Relaxed structures: amorphous SiO2/HfO2 with an oxide layer of 75% Ca and 25% Tm

Each slab has the added oxide between SiO2 below and HfO2 above. Learned potentials melted, quenched and relaxed it. DFT then relaxed only its middle, for up to 12 steps.

A slab (Ca6Hf24O105Si24Tm2), relaxed in r2SCAN:
161
Lattice="10.5 0 0 0 10.5 0 0 0 29" pbc="T T F"
O 6.974 1.133 5.269
O 4.211 0.313 5.449
O 1.548 0.157 5.493
O 9.504 0.503 5.459
O 8.792 3.213 5.459
Si 8.408 1.641 5.857
O 10.424 8.464 5.987
Si 5.689 0.572 6.12
O 9.564 5.928 6.107
Si 2.854 0.858 6.165
O 3.076 2.492 6.24
Si 0.152 10.073 6.152
Si 8.686 4.574 6.404
O 7.142 5.053 6.386
O 6.045 9.573 6.614
Si 9.586 7.378 6.884
O 4.683 4.481 7.002
O 8.088 7.968 6.983
O 5.433 1.809 7.156
Si 4.251 2.934 7.302
Si 5.97 5.375 7.449
O 8.391 1.663 7.492
O 5.741 6.997 7.528
Si 6.633 8.383 7.526
O 2.651 0.529 7.775
O 0.504 2.255 7.83
O 0.215 10.229 7.788
O 9.149 4.119 7.898
Si 9.465 2.589 8.294
Si 1.196 0.878 8.409
O 10.138 7.206 8.417
O 3.826 2.789 8.841
O 6.43 4.784 8.885
O 6.766 9.087 8.969
O 3.038 5.279 9.757
O 9.371 2.417 9.907
O 1.172 0.788 9.983
Si 0.173 7.498 9.954
O 1.83 7.519 9.977
Si 3.437 3.745 10.111
O 8.103 0.33 10.335
Si 6.29 4.253 10.389
O 10.037 8.854 10.402
Si 6.877 9.78 10.361
O 6.866 2.759 10.486
Si 2.997 6.645 10.665
O 5.633 0.2 10.823
O 4.482 7.391 10.765
Si 8.148 1.916 10.861
O 2.336 3.032 11.033
O 4.794 3.999 11.02
Tm 10.219 0.148 11.293
O 7.091 5.323 11.27
O 10.299 6.49 11.266
O 6.914 8.514 11.373
O 3.315 0.666 11.813
Si 5.498 7.947 11.914
Si 4.813 0.304 12.221
Si 2.279 1.857 12.178
O 2.706 6.31 12.212
O 8.635 1.692 12.345
O 0.907 1.2 12.669
O 4.811 9.209 12.748
Si 9.96 6.737 12.845
Si 7.053 5.575 12.875
O 5.938 6.836 13.04
O 9.629 8.328 13.203
O 5.388 1.42 13.256
O 8.582 5.944 13.277
O 2.76 2.597 13.544
O 6.399 4.306 13.588
Si 2.434 6.401 13.815
Hf 4.591 3.363 13.893
O 0.723 6.24 13.852
O 7.203 9.303 14.334
Ca 7.599 1.474 14.383
O 3.323 5.149 14.457
O 2.849 7.775 14.543
Si 8.728 8.835 14.514
Ca 0.657 1.914 14.78
Ca 5.191 8.224 14.919
O 9.463 10.24 15.07
O 9.222 2.773 15.418
O 8.889 7.675 15.647
O 4.872 3.086 15.7
O 5.808 6.519 16.197
Ca 1.868 9.113 16.385
O 1.636 0.885 16.47
Tm 4.127 4.995 16.632
O 7.418 1.245 16.716
Ca 0.288 5.886 16.665
O 8.65 5.181 16.868
Hf 7.558 6.789 17.015
Hf 8.819 10.331 17.021
O 2.551 6.454 17.166
Hf 8.677 3.105 17.254
O 2.9 3.506 17.647
O 7.432 8.912 17.647
O 10.371 9.034 17.555
Ca 5.419 1.757 17.839
O 6.728 3.63 17.888
O 0.169 3.739 17.864
O 9.694 1.318 18.039
O 3.379 8.859 18.012
Hf 1.348 1.709 18.231
O 4.563 5.355 18.845
O 10.336 6.583 18.899
O 3.347 1.438 18.975
O 7.002 6.58 18.962
Hf 3.209 6.93 19.002
O 5.522 10.38 19.248
O 1.329 10.45 19.314
Hf 0.045 8.635 19.455
Hf 6.665 8.766 19.535
Hf 3.321 3.73 19.558
Hf 6.669 4.616 19.571
Hf 0.091 4.711 19.647
Hf 3.429 10.031 19.613
O 2.065 5.41 19.744
O 8.618 3.94 19.776
O 1.436 2.968 20.093
O 5.231 3.15 20.11
O 4.855 7.999 20.095
O 1.89 8.102 20.13
O 8.636 8.557 20.127
O 3.37 4.249 21.747
O 3.374 9.497 21.742
O 6.882 9.497 21.744
O 10.377 9.498 21.743
O 6.882 4.247 21.75
O 10.378 4.249 21.75
O 3.373 1.72 21.942
O 6.878 1.719 21.94
O 10.375 1.721 21.945
O 3.376 6.969 21.943
O 6.874 6.967 21.939
O 10.374 6.968 21.943
Hf 1.624 2.836 22.234
Hf 5.125 2.834 22.227
Hf 8.627 2.838 22.232
Hf 1.624 8.083 22.225
Hf 5.126 8.084 22.227
Hf 8.625 8.085 22.225
Hf 3.374 0.245 23.329
Hf 6.877 0.248 23.329
Hf 10.375 0.245 23.331
Hf 3.374 5.497 23.334
Hf 6.875 5.5 23.333
Hf 10.374 5.498 23.336
O 1.627 4.202 23.71
O 5.122 4.202 23.698
O 8.63 4.203 23.709
O 1.627 9.448 23.699
O 5.126 9.452 23.698
O 8.628 9.451 23.701
O 1.624 1.391 23.76
O 5.126 1.393 23.752
O 8.624 1.395 23.759
O 1.623 6.645 23.757
O 5.126 6.645 23.76
O 8.621 6.646 23.757

A slab (Ca6Hf24O105Si24Tm2), relaxed in r2SCAN:
161
Lattice="10.5 0 0 0 10.5 0 0 0 29" pbc="T T F"
O 3.003 5.303 5.32
O 2.218 7.992 5.354
O 0.328 6.162 5.553
O 0.389 10.054 5.591
O 3.007 0.001 5.883
O 3.948 2.685 5.874
Si 1.937 6.441 5.858
O 8.006 0.011 6.012
O 5.602 4.932 6.101
O 9.13 8.247 6.08
Si 1.809 9.397 6.116
Si 4.059 4.326 6.166
O 8.254 5.712 6.318
Si 9.542 6.713 6.431
Si 9.46 9.825 6.374
Si 3.913 1.186 6.593
O 5.473 0.71 6.749
Si 6.841 5.403 7.098
Si 6.946 0.243 7.255
O 2.064 6.485 7.484
O 3.537 4.511 7.647
O 1.465 8.93 7.679
O 6.519 6.773 7.921
O 9.767 10.467 7.864
O 3.166 1.264 8.038
O 10.076 6.903 7.958
O 6.835 9.361 8.125
O 7.665 1.368 8.206
O 7.048 4.171 8.153
Si 1.074 7.456 8.319
Si 9.141 1.09 8.881
Si 6.793 7.977 8.98
O 10.055 2.446 9.116
O 4.898 2.851 9.09
Si 4.05 4.265 9.132
O 3.284 9.103 9.22
Si 2.958 0.244 9.346
Si 6.26 3.689 9.491
O 10.417 4.839 9.778
O 5.33 5.043 9.838
O 1.201 7.176 9.898
O 8.154 7.923 9.865
O 1.478 0.379 10.038
O 2.776 4.566 10.018
O 5.618 8.254 10.061
O 9.274 0.489 10.371
Si 10.245 3.363 10.426
O 4.195 0.315 10.483
Si 4.348 9.141 10.48
O 7.001 2.957 10.671
Si 0.305 6.077 10.7
Si 0.2 0.03 11.053
O 1.162 3.018 11.222
O 10.397 8.934 11.16
Si 8.925 8.152 11.289
Si 2.227 4.248 11.478
O 9.209 3.478 11.627
O 9.606 6.676 11.57
O 1.355 5.574 11.878
O 3.858 8.511 11.898
Si 7.784 2.809 12.122
O 0.529 0.54 12.519
O 8.142 8.713 12.526
O 3.232 3.706 12.553
O 8.033 1.414 12.771
Ca 1.499 7.769 12.833
O 5.878 6.849 12.977
Tm 2.045 1.903 13.229
O 6.991 3.774 13.202
Si 4.576 7.769 13.245
Ca 4.869 4.937 13.569
O 3.475 0.428 13.761
O 3.335 6.891 13.801
Tm 7.192 8.219 14.304
O 5.732 1.903 14.426
O 5.084 8.79 14.387
Ca 9.374 1.117 14.476
O 0.657 2.6 14.62
Si 6.755 3.137 14.771
O 0.847 8.262 14.83
Si 4.331 1.254 14.87
O 3.272 2.487 15.166
O 8.54 6.864 15.228
O 8.11 2.786 15.522
O 5.937 4.338 15.503
Ca 2.934 9.191 15.467
O 8.455 9.625 15.845
Hf 9.875 8.024 16.041
O 4.583 0.272 16.118
O 1.403 0.412 16.178
Hf 1.572 2.417 16.342
Ca 8.339 4.917 16.806
O 0.119 3.724 17.361
Ca 4.764 5.161 17.408
O 2.752 3.881 17.509
O 10.265 6.577 17.534
O 6.659 6.361 17.598
O 2.862 6.544 17.704
O 10.054 1.224 17.796
O 10.2 9.17 17.76
O 3.005 9.295 17.783
O 6.597 0.931 17.885
Hf 8.422 10.473 17.863
O 2.938 1.373 17.972
Hf 4.662 0.085 18.091
Hf 1.327 5.216 18.136
Hf 1.311 10.412 18.251
O 8.215 3.557 18.85
O 5.128 8.833 18.937
O 8.08 8.858 18.947
O 5.019 3.564 19.009
Hf 6.611 7.365 19.238
Hf 3.161 7.774 19.238
Hf 10.039 2.643 19.265
Hf 10.042 7.726 19.331
Hf 6.658 2.426 19.351
Hf 3.146 2.778 19.363
O 1.313 3.792 19.643
O 1.34 8.884 19.609
O 8.398 1.142 19.775
O 1.214 1.229 19.808
O 4.76 1.18 19.816
O 1.229 6.418 19.78
O 4.764 6.447 19.776
O 8.438 6.479 19.824
O 3.07 2.362 21.444
O 6.567 2.363 21.441
O 10.069 2.364 21.441
O 3.071 7.61 21.428
O 6.574 7.613 21.427
O 10.077 7.61 21.425
O 3.074 5.08 21.627
O 6.572 5.083 21.62
O 10.072 5.083 21.625
O 3.072 10.335 21.632
O 6.571 10.337 21.636
O 10.074 10.337 21.629
Hf 1.322 0.951 21.923
Hf 4.821 0.952 21.928
Hf 8.323 0.952 21.925
Hf 1.324 6.198 21.908
Hf 4.823 6.199 21.906
Hf 8.323 6.201 21.906
Hf 3.073 3.615 23.026
Hf 6.572 3.619 23.021
Hf 10.07 3.616 23.023
Hf 3.072 8.859 23.016
Hf 6.573 8.861 23.017
Hf 10.074 8.859 23.013
O 1.318 2.317 23.398
O 4.824 2.32 23.401
O 8.32 2.322 23.397
O 1.323 4.76 23.441
O 4.824 4.764 23.442
O 8.319 4.766 23.44
O 1.322 7.562 23.384
O 4.826 7.567 23.379
O 8.325 7.568 23.379
O 1.322 10.004 23.445
O 8.325 10.008 23.446
O 4.819 10.008 23.451

A slab (Ca6Hf24O105Si24Tm2), relaxed in r2SCAN:
161
Lattice="10.5 0 0 0 10.5 0 0 0 28" pbc="T T F"
O 5.545 3.432 5.02
O 0.218 3.483 5.015
O 7.656 1.917 5.089
O 2.867 2.865 5.053
O 0.972 0.906 5.152
O 0.403 8.743 5.209
O 8.999 10.304 5.208
O 10.279 6.094 5.326
O 8.203 4.44 5.425
Si 1.363 2.436 5.542
Si 7.058 3.302 5.637
O 2.228 7.192 5.738
Si 0.024 10.211 5.73
Si 9.795 4.607 5.776
Si 4.264 2.882 5.9
Si 0.621 7.326 5.949
O 6.435 10.212 5.949
Si 7.805 0.562 5.954
O 4.045 9.175 6.199
O 4.459 1.349 6.428
Si 3.308 7.849 6.747
Si 5.028 10.358 6.732
O 4.31 6.599 7.037
O 1.403 2.57 7.164
O 6.815 3.069 7.208
O 4.238 3.925 7.157
O 10.083 4.404 7.387
O 0.079 10.281 7.367
O 8.265 0.832 7.499
O 0.199 7.421 7.533
O 2.075 5.135 7.569
Si 3.682 5.298 7.791
O 7.066 5.615 7.925
Si 1.043 3.939 7.963
O 2.537 8.238 8.136
O 5.268 10.115 8.311
Si 9.358 0.05 8.42
Si 6.898 4.137 8.497
Ca 8.588 6.85 8.69
O 8.149 9.337 8.817
Si 1.217 7.642 8.996
O 3.774 5.482 9.375
Si 6.572 9.665 9.387
O 5.743 3.749 9.504
O 8.277 3.965 9.524
O 0.988 3.752 9.569
O 0.423 6.301 9.647
O 0.343 8.872 9.612
O 9.93 0.693 9.771
O 6.193 8.176 10.02
O 2.463 7.551 10.392
O 6.542 0.274 10.516
Si 0.728 5.01 10.587
Ca 3.231 9.718 10.591
Si 3.327 6.211 10.729
Si 10.47 9.975 10.765
O 7.469 6.037 10.895
Ca 5.613 2.307 10.998
Si 8.258 4.561 11.022
Si 6.276 7.133 11.323
O 9.861 4.775 11.431
O 2.148 5.217 11.422
O 4.741 6.526 11.484
O 3.516 1.305 11.704
O 1.284 10.221 11.651
O 9.331 9.562 11.776
O 7.599 3.507 12.122
O 4.372 9.43 12.62
O 6.745 7.874 12.682
Ca 7.382 10.271 12.712
Si 4.21 0.498 12.931
O 5.603 1.381 13.101
Ca 2.201 2.585 13.532
O 7.878 5.5 13.567
Tm 0.301 9.617 13.592
O 0.119 7.44 13.676
Si 7.865 3.93 13.756
O 9.367 3.411 14.194
Hf 8.656 7.214 14.177
O 3.414 0.757 14.342
O 0.452 1.281 14.275
O 8.762 9.253 14.272
O 4.361 6.267 14.411
O 8.247 1.099 14.519
Tm 5.207 8.158 14.456
O 3.966 3.522 14.574
O 6.819 3.383 14.849
Si 9.585 1.917 14.854
O 5.989 10.232 14.934
Hf 5.44 1.851 15.126
O 1.764 8.993 15.112
Si 3.789 5.025 15.254
O 2.156 5.359 15.453
Hf 1.038 7.03 15.547
O 7.116 7.773 15.492
O 9.56 6.471 15.827
Hf 7.714 10.015 15.975
Hf 2.891 10.24 16.323
O 9.585 2.013 16.492
O 4.184 8.766 16.512
O 4.088 1.46 16.637
O 4.459 4.983 16.733
O 6.699 1.542 16.834
O 9.325 8.902 16.782
O 7.463 5.162 17.139
Hf 7.967 3.262 17.301
Hf 8.062 7.176 17.337
O 1.31 7.416 17.448
O 6.861 9.217 17.624
O 1.4 10.473 17.63
O 1.508 3.065 17.942
Hf 0.244 1.762 18.343
Ca 2.177 5.124 18.312
Hf 5.093 1.821 18.392
Hf 5.567 5.161 18.386
Hf 5.136 8.527 18.371
Hf 0.071 8.843 18.352
O 6.519 3.309 18.622
O 6.483 6.951 18.564
O 9.252 3.178 18.771
O 4.035 6.78 18.847
O 9.365 7.197 18.823
O 4.31 10.412 18.809
O 9.543 0.002 18.905
O 4.078 3.481 18.883
O 0.122 1.679 20.492
O 5.371 1.678 20.49
O 0.124 5.18 20.493
O 5.373 5.18 20.492
O 0.123 8.678 20.492
O 5.373 8.678 20.493
O 2.844 1.677 20.687
O 8.095 1.676 20.686
O 2.844 5.175 20.687
O 8.095 5.176 20.688
O 2.845 8.674 20.688
O 8.094 8.676 20.688
Hf 3.958 3.425 20.975
Hf 9.21 3.425 20.976
Hf 3.959 6.926 20.977
Hf 9.209 6.927 20.976
Hf 3.958 10.426 20.975
Hf 9.208 10.426 20.974
Hf 1.372 1.674 22.076
Hf 6.622 1.674 22.076
Hf 1.372 5.174 22.078
Hf 6.623 5.174 22.077
Hf 1.373 8.673 22.077
Hf 6.623 8.674 22.076
O 0.076 3.428 22.45
O 5.327 3.428 22.448
O 0.077 10.428 22.449
O 5.326 10.43 22.448
O 2.518 3.424 22.501
O 7.769 3.424 22.5
O 0.076 6.93 22.452
O 2.517 6.922 22.5
O 5.326 6.928 22.451
O 7.767 6.924 22.5
O 2.518 10.424 22.498
O 7.768 10.424 22.498

A slab (Ca6Hf24O105Si24Tm2), relaxed in r2SCAN:
161
Lattice="10.5 0 0 0 10.5 0 0 0 29" pbc="T T F"
O 1.528 5.65 5.473
O 10.086 7.745 5.572
O 4.692 8.739 5.613
O 2.846 0.21 5.721
O 0.362 1.265 5.748
O 2.357 2.89 5.674
O 7.409 8.107 5.66
O 3.949 4.829 6.097
O 2.122 8.178 6.092
O 8.904 10.155 6.141
Si 1.901 1.433 6.236
Si 2.369 4.428 6.227
Si 0.961 7.053 6.154
Si 8.849 8.543 6.293
Si 3.306 9.261 6.32
O 8.444 2.309 6.373
O 6.804 4.389 6.386
Si 5.981 8.136 6.424
Si 9.491 1.085 6.593
Si 5.364 5.053 6.867
O 5.612 6.641 6.907
Si 8.04 3.655 7.197
O 9.398 4.539 7.448
O 1.598 4.3 7.683
O 0.579 6.617 7.671
O 6.166 9.104 7.731
O 1.927 1.31 7.869
O 8.875 8.168 7.867
O 3.611 9.394 7.919
O 9.86 1.13 8.18
Si 0.256 5.11 8.186
O 5.057 4.369 8.298
O 7.438 3.297 8.674
Si 4.966 9.235 8.81
O 5.755 1.703 8.914
Si 0.757 1.27 8.985
Si 5.907 3.293 9.165
O 7.843 10.288 9.233
Si 8.412 8.748 9.345
O 4.805 7.821 9.622
O 0.082 5.182 9.79
Si 6.602 0.65 9.874
O 0.97 10.486 9.917
O 0.81 2.51 9.985
O 5.243 10.241 10.007
O 7.311 7.911 10.174
O 9.764 8.635 10.268
O 5.714 3.545 10.739
Si 5.836 7.721 10.897
O 3.179 3.224 11.014
Si 0.271 9.615 11.058
O 7.108 1.052 11.322
Si 1.692 2.665 11.382
Si 0.253 5.241 11.397
O 5.862 6.206 11.474
Si 4.57 3.175 11.84
O 1.584 8.926 11.784
O 1.268 6.396 11.874
O 0.841 3.879 12.027
O 9.325 5.401 12.132
O 5.386 8.733 12.053
O 1.724 1.373 12.266
Ca 8.844 1.99 12.343
O 9.889 10.291 12.281
Ca 3.389 10.436 12.447
O 4.792 1.825 12.674
Si 1.374 7.678 12.835
Si 5.861 5.547 12.932
O 4.678 4.392 12.975
O 7.169 4.578 13.197
Tm 6.396 10.349 13.191
O 10.416 8.011 13.508
Si 8.763 4.824 13.559
O 7.944 8.954 13.55
Si 9.461 9.38 13.671
O 9.397 3.441 14.003
O 2.428 7.594 14.024
O 7.443 1.478 14.105
O 5.783 6.638 14.108
O 4.583 9.995 14.334
Ca 5.805 2.885 14.642
O 8.877 5.947 14.725
Tm 4.358 8.083 15.019
O 9.877 10.117 15.019
Ca 9.089 1.725 15.558
Ca 0.167 7.159 15.71
Hf 7.271 6.601 15.791
O 6.209 4.77 15.853
O 6.259 8.323 16.079
O 8.672 7.621 16.912
O 8.181 2.947 17.246
O 3.977 8.487 17.215
O 7.55 0.331 17.321
O 1.02 8.401 17.315
O 0.694 3.26 17.443
O 4.097 3.26 17.365
O 0.71 5.743 17.434
Ca 9.591 9.682 17.433
O 4.21 0.486 17.482
O 0.947 0.573 17.451
O 4.077 5.792 17.473
Hf 5.863 9.748 17.563
O 7.658 5.564 17.66
Hf 5.753 4.527 17.779
Hf 9.501 4.34 17.947
Hf 2.42 4.42 17.9
Hf 2.455 9.76 17.888
Hf 7.782 1.705 18.919
O 6.13 8.225 18.857
Hf 0.711 1.818 19.004
Hf 4.258 1.864 18.978
O 6.058 2.943 19.005
Hf 0.763 7.192 19
Hf 4.232 7.155 18.969
Hf 7.962 7.162 18.99
O 2.481 3.022 19.297
O 9.56 8.281 19.279
O 5.97 0.448 19.411
O 9.485 0.562 19.381
O 9.489 3.061 19.409
O 2.457 5.753 19.439
O 5.821 5.754 19.445
O 2.524 8.316 19.355
O 2.514 0.518 19.491
O 9.527 5.754 19.451
O 0.737 1.652 21.11
O 4.238 1.651 21.112
O 7.74 1.653 21.112
O 0.74 6.9 21.11
O 4.239 6.901 21.107
O 7.738 6.903 21.11
O 0.743 4.375 21.306
O 4.241 4.374 21.307
O 7.741 4.376 21.305
O 0.745 9.626 21.308
O 4.241 9.624 21.308
O 7.741 9.626 21.306
Hf 2.494 0.239 21.597
Hf 5.991 0.24 21.597
Hf 9.493 0.239 21.595
Hf 2.492 5.489 21.594
Hf 5.991 5.49 21.593
Hf 9.492 5.489 21.592
Hf 0.741 2.903 22.695
Hf 4.241 2.904 22.697
Hf 7.742 2.904 22.695
Hf 0.742 8.153 22.694
Hf 4.241 8.152 22.694
Hf 7.74 8.154 22.694
O 2.489 1.611 23.067
O 5.991 1.611 23.067
O 9.492 1.607 23.067
O 9.491 4.049 23.117
O 2.492 4.052 23.124
O 5.992 4.051 23.121
O 2.493 6.861 23.064
O 5.989 6.86 23.064
O 9.49 6.858 23.064
O 2.492 9.301 23.126
O 5.991 9.301 23.122
O 9.492 9.298 23.118

A slab (Ca6Hf24O105Si24Tm2), relaxed in r2SCAN:
161
Lattice="10.5 0 0 0 10.5 0 0 0 29" pbc="T T F"
O 2.196 9.582 5.389
O 3.457 1.497 5.528
O 4.907 9.695 5.548
O 2.229 6.995 5.674
O 3.56 4.339 5.771
O 10.252 8.343 5.905
Si 3.481 10.419 5.959
Si 1.383 8.343 6.108
O 7.583 8.795 6.159
Si 2.72 5.62 6.438
Si 3.714 2.834 6.458
Si 6.082 9.27 6.624
O 9.355 0.16 6.744
O 10.402 2.577 6.669
O 1.267 4.969 6.759
Si 9.071 9.065 6.815
O 5.261 2.635 6.979
O 6.335 0.138 7.439
Si 0.986 3.529 7.433
Si 9.438 1.567 7.525
O 5.471 8.047 7.488
O 2.467 2.821 7.555
O 3.37 10.364 7.6
O 7.912 2.169 7.678
O 3.667 6.087 7.684
O 1.453 8.596 7.714
Si 6.341 1.71 7.795
O 9.073 8.654 8.404
Si 4.519 7.212 8.497
Si 2.511 9.425 8.618
O 0.241 3.894 8.806
O 10.253 1.353 8.919
O 9.43 6.233 9.145
O 3.45 8.221 9.208
O 6.132 1.768 9.395
O 5.356 6.428 9.594
Si 9.157 7.726 9.714
Si 10.368 5.102 9.831
O 1.706 10.149 9.79
Si 0.648 0.876 10.186
O 7.622 7.736 10.295
O 3.961 1.394 10.598
O 1.161 5.691 10.551
O 1.539 2.14 10.655
Si 6.432 6.793 10.741
Si 5.55 1.227 10.792
O 10.108 8.12 10.919
O 9.412 4.463 11.064
O 5.905 10.171 11.143
O 6.83 5.306 11.252
Ca 1.775 7.719 11.449
O 10.427 0.341 11.506
Si 2.878 2.059 11.598
O 5.592 7.572 11.886
O 5.96 2.202 12.023
O 3.102 3.53 12.136
Si 8.213 4.936 12.094
O 8.392 1.42 12.317
Ca 1.004 4.373 12.4
Si 5.778 9.146 12.429
Ca 4.538 5.077 12.583
O 2.769 1.024 12.839
Si 9.889 1.113 12.877
O 8.561 6.158 13.035
O 4.289 9.379 13.037
Si 7.205 2.188 13.094
O 7.809 3.725 13.087
O 2.573 6.397 13.144
Ca 9.145 8.316 13.051
O 0.294 2.359 13.306
O 1.601 9.191 13.336
O 7.063 9.213 13.367
Si 2.92 10.077 13.51
O 9.674 10.498 14.062
O 5.588 4.505 14.372
O 0.501 5.415 14.406
O 6.88 1.557 14.507
Si 1.891 6.216 14.634
Ca 7.95 4.872 15.129
O 2.992 10.365 15.149
Ca 0.92 3.337 15.358
O 2.828 5.07 15.368
Tm 7.572 10.193 15.376
Tm 0.66 9.63 15.482
O 9.379 8.414 15.638
O 9.257 3.115 15.698
O 1.864 7.499 15.666
O 5.567 9.536 15.666
Hf 4.735 5.17 15.944
O 6.352 6.37 16.173
Si 4.23 10.138 16.222
O 0.003 0.743 16.967
O 4.41 0.98 17.126
O 7.487 1.04 17.311
O 4.569 3.81 17.378
O 3.661 9.13 17.383
Hf 9.32 2.405 17.476
O 7.42 3.626 17.515
O 4.122 6.544 17.526
O 7.565 8.935 17.468
O 0.615 3.409 17.579
Hf 9.426 7.831 17.592
O 0.744 8.935 17.585
Hf 5.883 2.244 17.86
O 0.334 6.374 17.921
Hf 6.105 7.427 17.864
Hf 2.25 7.493 17.855
O 8.046 6.47 18.187
Hf 0.485 10.447 18.974
O 2.26 0.806 19.117
Hf 0.799 4.665 19.053
Hf 7.5 4.796 19.135
Hf 4.064 4.906 19.119
Hf 3.912 10.29 19.131
Hf 7.566 10.259 19.053
O 2.39 6.033 19.239
O 5.793 0.864 19.32
O 9.259 0.993 19.263
O 5.834 6.016 19.299
O 9.346 8.88 19.413
O 9.342 3.861 19.452
O 2.486 8.714 19.541
O 5.838 8.816 19.45
O 5.84 3.488 19.568
O 2.487 3.602 19.587
O 0.613 4.726 21.195
O 4.112 4.725 21.196
O 7.614 4.726 21.195
O 0.612 9.974 21.177
O 4.109 9.973 21.176
O 7.611 9.974 21.178
O 0.614 2.203 21.386
O 4.117 2.2 21.385
O 7.616 2.202 21.387
O 0.613 7.448 21.378
O 4.114 7.448 21.379
O 7.613 7.447 21.378
Hf 2.365 3.317 21.681
Hf 5.865 3.317 21.682
Hf 9.364 3.318 21.681
Hf 2.363 8.565 21.661
Hf 5.864 8.565 21.661
Hf 9.364 8.563 21.661
Hf 0.614 0.728 22.764
Hf 4.115 0.726 22.764
Hf 7.615 0.728 22.766
Hf 0.613 5.984 22.774
Hf 4.113 5.985 22.775
Hf 7.613 5.984 22.776
O 2.361 4.692 23.15
O 5.863 4.693 23.15
O 2.365 9.939 23.13
O 5.862 9.939 23.128
O 9.366 9.937 23.129
O 2.365 1.878 23.201
O 5.867 1.877 23.203
O 9.365 1.877 23.203
O 9.362 4.692 23.15
O 2.362 7.134 23.195
O 5.863 7.135 23.197
O 9.363 7.134 23.196

A slab (Ca6Hf24O105Si24Tm2), relaxed in r2SCAN:
161
Lattice="10.5 0 0 0 10.5 0 0 0 29" pbc="T T F"
O 2.8 1.732 5.304
O 3.78 4.45 5.397
O 2.109 9.531 5.537
O 5.702 6.305 5.652
O 2.849 6.98 5.729
Si 4.111 5.93 6.048
Si 3.501 2.99 6.086
O 8.087 7.658 6.122
Si 2.239 0.499 6.235
O 0.204 7.961 6.434
Si 1.842 8.138 6.378
O 8.111 5.045 6.525
Si 7.133 6.383 6.524
O 4.866 2.257 6.576
O 9.102 10.183 6.64
O 0.777 1.049 6.661
O 8.94 2.442 6.949
Si 9.228 8.556 6.892
Si 9.775 1.052 7.249
O 2.535 3.349 7.351
O 3.264 0.193 7.516
Si 8.142 3.76 7.55
O 4.159 5.885 7.672
O 6.579 3.515 7.828
O 2.259 8.384 7.947
Si 5.511 2.351 8.051
O 6.653 6.576 8.066
O 4.837 8.443 8.08
Si 3.508 9.333 8.41
Si 5.133 6.892 8.515
O 8.918 8.432 8.482
O 6.283 1.079 8.696
O 9.939 0.973 8.869
Si 2.794 3.078 8.92
O 4.367 2.756 9.119
O 8.663 4.085 9.061
O 1.848 1.928 9.511
O 2.595 4.405 9.8
O 3.597 9.807 9.931
O 4.915 6.542 10.049
Si 8.489 8.688 10.036
Si 0.384 1.506 10.069
Si 6.84 0.935 10.215
O 7.917 10.226 10.308
O 7.5 2.317 10.626
Si 8.629 3.496 10.576
O 1.045 6.24 10.679
O 7.249 7.846 10.655
O 10.091 2.717 10.774
O 9.794 8.324 10.913
O 0.69 0.42 11.195
O 5.476 0.768 11.164
Si 2.084 5.106 11.185
Si 4.34 10.088 11.334
Si 4.97 5.699 11.44
O 5.441 4.193 11.495
Si 0.52 7.484 11.583
O 1.759 8.551 11.656
O 8.564 4.462 11.815
O 5.089 8.833 11.933
Ca 3.799 2.818 12.041
O 3.401 5.763 11.954
Si 6.511 8.015 12.122
O 1.647 3.93 12.167
O 3.136 0.197 12.309
Si 1.541 10.04 12.266
O 5.928 6.527 12.491
O 0.173 6.857 12.999
Tm 10.198 3.381 13.2
O 7.406 8.672 13.254
O 8.498 2.178 13.468
Ca 6.934 3.819 13.45
O 0.725 9.965 13.603
Ca 8.792 0.071 13.75
O 4.531 3.113 14.071
O 1.034 2.328 14.53
O 9.773 4.902 14.576
Si 0.085 6.283 14.556
Ca 3.847 5.199 14.939
O 1.641 6.286 15.119
Tm 4.09 1.385 15.214
O 9.681 7.424 15.294
Ca 7.427 7.593 15.327
O 5.768 0.346 15.632
O 5.915 5.804 15.567
Ca 1.022 8.685 15.618
O 9.905 0.378 15.706
Si 0.79 1.264 15.666
O 2.177 0.329 15.771
O 4.055 1.707 17.303
O 0.746 1.763 17.262
O 3.985 4.407 17.32
O 3.966 6.903 17.383
O 7.679 6.878 17.426
O 7.679 9.545 17.398
O 7.662 1.583 17.471
O 7.667 4.396 17.544
O 0.611 6.968 17.545
Hf 5.946 0.385 17.639
O 0.587 4.471 17.552
Hf 5.873 5.666 17.586
O 4.081 9.679 17.606
O 0.685 9.686 17.663
Hf 9.297 0.398 17.773
Hf 9.368 5.693 17.883
Hf 2.296 5.772 17.868
Hf 2.447 0.395 17.952
Hf 4.135 3.097 18.938
Hf 7.596 3.003 18.979
Hf 0.634 3.083 19.006
Hf 4.133 8.232 19.01
Hf 7.59 8.257 19.016
O 5.812 1.897 19.106
O 5.853 7.116 19.101
Hf 0.593 8.272 19.108
O 9.461 1.9 19.155
O 2.376 1.926 19.258
O 9.336 7.11 19.331
O 5.799 4.402 19.373
O 2.362 7.138 19.352
O 5.936 9.637 19.421
O 9.382 4.418 19.488
O 2.389 4.452 19.453
O 2.377 9.64 19.54
O 9.321 9.661 19.453
O 0.617 3.266 21.145
O 4.117 3.265 21.142
O 7.617 3.264 21.144
O 0.616 8.516 21.142
O 4.118 8.514 21.143
O 7.617 8.514 21.143
O 0.617 0.542 21.339
O 4.117 0.541 21.338
O 7.618 0.542 21.34
O 0.618 5.793 21.336
O 4.117 5.792 21.34
O 7.619 5.791 21.34
Hf 2.367 4.679 21.628
Hf 5.867 4.679 21.628
Hf 9.368 4.679 21.627
Hf 2.366 9.929 21.625
Hf 5.867 9.929 21.627
Hf 9.366 9.93 21.627
Hf 0.618 2.015 22.728
Hf 4.118 2.015 22.726
Hf 7.617 2.016 22.728
Hf 0.618 7.264 22.725
Hf 4.118 7.265 22.727
Hf 7.619 7.264 22.727
O 2.37 3.309 23.1
O 5.863 3.31 23.1
O 9.364 3.311 23.102
O 2.366 8.56 23.098
O 5.867 8.559 23.1
O 9.366 8.559 23.1
O 2.366 0.868 23.15
O 5.867 0.869 23.151
O 9.368 0.871 23.152
O 2.366 6.119 23.152
O 5.868 6.119 23.152
O 9.37 6.119 23.152
